Relaxed crystal structures

CsTe2O6 (R-3m), relaxed in PBE:
{"group": "R-3m", "cell": {"a": 7.429, "c": 18.521}, "sites": [["Cs", "6c", 0, 0, 0.3766], ["Te", "3a", 0, 0, 0], ["Te", "9d", 0.5, 0, 0.5], ["O", "18h", 0.1309, 0.8691, 0.1866], ["O", "18h", 0.1353, 0.8647, 0.9359]]}

BaTe2O6 (Cmcm), relaxed in PBE:
{"group": "Cmcm", "cell": {"a": 5.872, "b": 12.621, "c": 7.479}, "sites": [["Ba", "4c", 0, 0.2783, 0.25], ["Te", "4a", 0, 0, 0], ["Te", "4c", 0, 0.6061, 0.25], ["O", "4c", 0, 0.9428, 0.25], ["O", "4c", 0, 0.4647, 0.25], ["O", "16h", 0.2269, 0.1124, 0.0545]]}

Cd3TeO6 (P21/c), relaxed in PBE:
{"group": "P2_1/n", "cell": {"a": 5.579, "b": 5.712, "c": 8.227, "beta": 89.84}, "sites": [["Te", "2c", 0, 0.5, 0], ["Cd", "2b", 0.5, 0, 0], ["Cd", "4e", 0.9892, 0.0429, 0.2606], ["O", "4e", 0.1193, 0.4216, 0.2202], ["O", "4e", 0.7086, 0.3236, 0.0483], ["O", "4e", 0.1666, 0.2212, 0.9158]]}
